Relaxed surfaces of CoNiP (P-62m)

Miller indices refer to the conventional cell with roughly a = 5.8 Å, c = 3.3 Å. A slab's termination, or an adsorbate's site, needn't be the most stable one. Unless it was free, the lattice is the bulk crystal's, which may come from another functional.

A (11-21) slab (15 Co, 15 Ni and 15 P atoms), relaxed in r2SCAN with the first 15 atoms held:
45
Lattice="6.6341 0 0 -0.832 6.5817 0 0 0 23.7905" pbc="T T F"
Ni 3.468 0.961 10.039
Ni 0.519 3.561 10.039
P 5.802 1.565 10.267
P 0.825 5.953 10.267
Co 2.662 3.019 11.404
P 4.142 4.698 11.352
Ni 0.98 1.111 11.808
Co 5.15 0.288 11.87
Co -0.361 5.146 11.87
Ni 5.125 2.84 12.21
Ni 2.175 5.441 12.21
P 3.313 1.25 12.438
P 0.825 3.444 12.438
P 5.798 6.578 13.524
Co 4.318 4.899 13.575
P 0.778 0.883 7.079
Co 5.154 5.846 7.123
Ni 3.474 3.941 7.547
Co 2.88 1.375 7.56
Co 1.002 3.03 7.56
P 5.743 3.962 7.928
P 3.211 6.194 7.928
Ni 5.429 1.578 7.974
Ni 0.884 5.584 7.974
P 2.489 2.824 9.17
Co 1.011 1.146 9.264
Ni 5.138 5.828 9.63
Co 4.634 3.275 9.694
Co 2.668 5.008 9.694
Co 2.125 0.448 14.045
Co 0.177 2.165 14.045
Ni 2.633 2.986 13.962
Ni 4.672 0.738 14.37
Ni 0.147 4.728 14.37
P 4.953 3.148 14.624
P 2.502 5.308 14.624
Co 0.176 0.199 15.806
P 1.64 1.86 15.806
Co 3.745 2.322 16.159
Co 1.834 4.006 16.159
Ni 4.285 4.861 16.2
Ni 6.245 2.743 16.431
Ni 1.938 6.54 16.431
P 4.894 0.612 16.689
P -0.007 4.932 16.689

A (10-10) slab (9 Co, 9 Ni and 9 P atoms), relaxed in r2SCAN:
27
Lattice="3.3152 0 0 0 5.7463 0 0 0 27.9052" pbc="T T F"
Ni 1.658 1.38 7.207
P 0 5.702 7.317
Co 0 3.587 7.687
P 1.658 2.89 8.927
Ni 1.658 5.155 8.909
Co 0 1.397 9.026
Co 0 3.677 10.27
P 0 0.034 10.657
Ni 1.658 1.803 10.95
Ni 1.658 4.674 11.976
P 0 2.922 12.285
Co 0 0.802 12.656
P 1.658 0.048 13.953
Ni 1.658 2.322 13.953
Co 0 4.288 13.953
Co 0 0.802 15.25
P 0 2.922 15.62
Ni 1.658 4.674 15.929
Ni 1.658 1.803 16.955
P 0 0.034 17.249
Co 0 3.677 17.635
Co 0 1.397 18.879
P 1.658 2.89 18.978
Ni 1.658 5.155 18.996
Co 0 3.587 20.218
P 0 5.702 20.588
Ni 1.658 1.38 20.698

A (20-21) slab (36 Co, 36 Ni and 36 P atoms), relaxed in r2SCAN:
108
Lattice="5.7463 0 0 0 16.5805 0 0 0 25.9604" pbc="T T F"
Co 1.356 16.469 7.184
P 0.004 11.984 7.734
P 2.929 3.718 7.768
Ni 3.846 5.775 7.82
Ni 0.925 14.009 7.774
P 5.674 1.329 7.963
Co 5.018 3.421 8.002
P 2.763 9.581 8.039
Co 2.082 11.651 7.998
Co 2.126 7.528 8.059
Co 4.991 15.814 8.081
Ni 3.428 1.175 8.196
P 0.012 7.168 8.171
Ni 0.536 9.43 8.23
P 2.888 15.43 8.157
Ni 4.131 13.428 8.429
Ni 1.33 5.15 8.46
Co 1.498 2.622 8.931
Co 4.336 10.917 8.915
Ni 4.15 8.401 9.379
Ni 1.117 0.128 9.631
P 2.895 6.38 9.704
P 0.003 14.622 9.688
Co 5.059 6.064 9.928
Co 2.163 14.357 9.914
Ni 3.486 3.942 10.033
P 0.049 3.98 9.971
Ni 0.586 12.25 10.001
P 2.894 12.265 9.958
Co 5.017 1.879 10.059
Co 2.142 10.166 10.099
P 2.867 1.642 10.331
P 5.721 9.944 10.316
Ni 1.145 7.825 10.42
Ni 3.973 16.123 10.395
Co 1.534 5.319 11.02
Co 4.388 13.609 11.008
Ni 4.058 11.108 11.547
Ni 1.169 2.811 11.557
P 0.003 0.673 11.658
P 2.872 8.97 11.693
Ni 3.497 6.653 11.944
Co 4.981 8.739 11.934
Co 2.115 0.456 11.962
Co 5.018 4.515 12.021
P 0.014 6.631 11.972
Co 2.131 12.792 12.013
Ni 0.621 14.929 11.958
P 2.872 14.923 11.969
P 2.898 4.316 12.331
P 0.011 12.605 12.326
Ni 3.981 2.183 12.381
Ni 1.098 10.465 12.399
Co 1.507 7.951 12.993
Co 4.38 16.249 12.968
P 0.025 3.303 13.63
Ni 1.108 5.436 13.58
P 2.884 11.595 13.635
Ni 3.971 13.734 13.561
Co 2.145 3.104 13.939
Co 5.004 11.407 13.947
Ni 0.623 0.966 14.016
P 2.887 0.987 13.988
Co 4.988 7.163 13.999
Ni 3.494 9.27 14.003
P 5.745 9.276 13.991
Co 2.108 15.46 14.027
P 2.876 6.945 14.303
P 5.745 15.23 14.267
Ni 4.042 4.807 14.404
Ni 1.185 13.091 14.413
Co 4.407 2.3 14.941
Co 1.515 10.59 14.952
Ni 4.018 16.374 15.541
P 5.74 5.976 15.63
Ni 1.1 8.076 15.565
P 2.847 14.255 15.644
Ni 0.613 3.677 15.928
Co 2.144 5.739 15.902
Co 5.015 14.033 15.862
Co 2.186 1.555 16.033
P 2.922 3.639 15.989
Co 5.036 9.842 16.046
P 0.021 11.934 16.002
Ni 3.459 11.949 15.96
P 0.022 1.239 16.256
Ni 3.99 7.491 16.329
P 2.876 9.577 16.272
Ni 1.276 15.799 16.581
Co 4.372 4.997 17.029
Co 1.463 13.282 17.045
Ni 4.203 2.469 17.501
Ni 1.258 10.771 17.532
Ni 3.409 14.769 17.73
P 2.885 0.451 17.79
Ni 0.555 6.443 17.765
P 0.014 8.769 17.803
Co 5 0.091 17.901
Co 2.118 8.385 17.879
P 5.636 14.619 17.921
Co 2.145 4.198 17.958
P 2.801 6.29 17.998
Co 4.956 12.548 17.963
Ni 0.972 1.844 18.141
P 0.056 3.9 18.192
Ni 3.798 10.19 18.187
P 2.878 12.215 18.226
Co 4.229 7.73 18.776

A (30-32) slab (27 Co, 27 Ni and 27 P atoms), relaxed in r2SCAN:
81
Lattice="5.7463 0 0 0 14.0704 0 0 0 23.9032" pbc="T T F"
Co 5.077 13.188 7.094
P 5.698 1.176 7.294
Ni 4.084 10.793 7.266
P 3.014 12.894 7.281
P 2.909 3.62 7.354
Co 4.308 8.245 7.415
Ni 3.465 1.036 7.455
Co 4.982 3.229 7.555
Ni 3.806 5.643 7.63
Ni 1.257 4.905 8.214
P 5.721 6.895 8.196
Co 2.068 7.33 8.197
Co 1.495 2.365 8.353
P 2.766 9.366 8.394
P 0.02 11.647 8.384
Ni 0.519 9.35 8.489
Ni 1.34 13.904 8.476
Co 2.111 11.471 8.651
Co 5.033 1.411 9.406
Ni 4.046 13.078 9.412
P 2.865 1.187 9.611
P 0.032 3.534 9.572
Ni 3.473 3.495 9.627
P 2.865 5.908 9.622
Co 4.361 10.504 9.658
Co 5.032 5.612 9.82
Ni 3.921 7.945 9.897
Ni 1.083 7.287 10.536
Co 2.098 9.645 10.529
Ni 0.585 11.766 10.712
Co 1.522 4.713 10.801
P 5.737 9.355 10.799
P 2.856 11.72 10.772
P 0.002 14.059 10.806
Ni 1.179 2.146 10.969
Co 2.106 13.813 11.028
Ni 3.978 1.392 11.717
Co 5.009 3.756 11.663
P 2.878 3.511 11.952
P 0.002 5.858 11.952
Ni 3.509 5.858 11.952
P 2.878 8.206 11.951
Co 4.36 12.894 11.952
Co 5.009 7.961 12.24
Ni 3.978 10.325 12.186
Ni 1.179 9.571 12.934
Co 2.106 11.974 12.875
P 5.737 2.362 13.105
Co 1.522 7.003 13.103
P 0.002 11.729 13.097
P 2.856 14.067 13.131
Ni 0.585 14.021 13.191
Co 2.098 2.072 13.375
Ni 1.083 4.429 13.367
Ni 3.921 3.772 14.006
Co 5.032 6.105 14.083
Co 4.361 1.213 14.245
P 2.865 5.808 14.281
P 0.032 8.183 14.332
Ni 3.473 8.222 14.277
P 2.865 10.53 14.292
Co 5.033 10.306 14.498
Ni 4.046 12.709 14.491
Co 2.111 0.246 15.252
Ni 0.519 2.367 15.414
Ni 1.34 11.883 15.427
P 0.02 0.07 15.519
P 2.766 2.351 15.509
Co 1.495 9.351 15.55
Co 2.068 4.387 15.707
P 5.721 4.822 15.707
Ni 1.257 6.812 15.689
Ni 3.806 6.074 16.274
Co 4.982 8.488 16.349
Ni 3.465 10.681 16.448
Co 4.308 3.472 16.488
P 2.909 8.097 16.549
Ni 4.084 0.924 16.638
P 5.698 10.541 16.609
P 3.014 12.893 16.623
Co 5.077 12.599 16.809
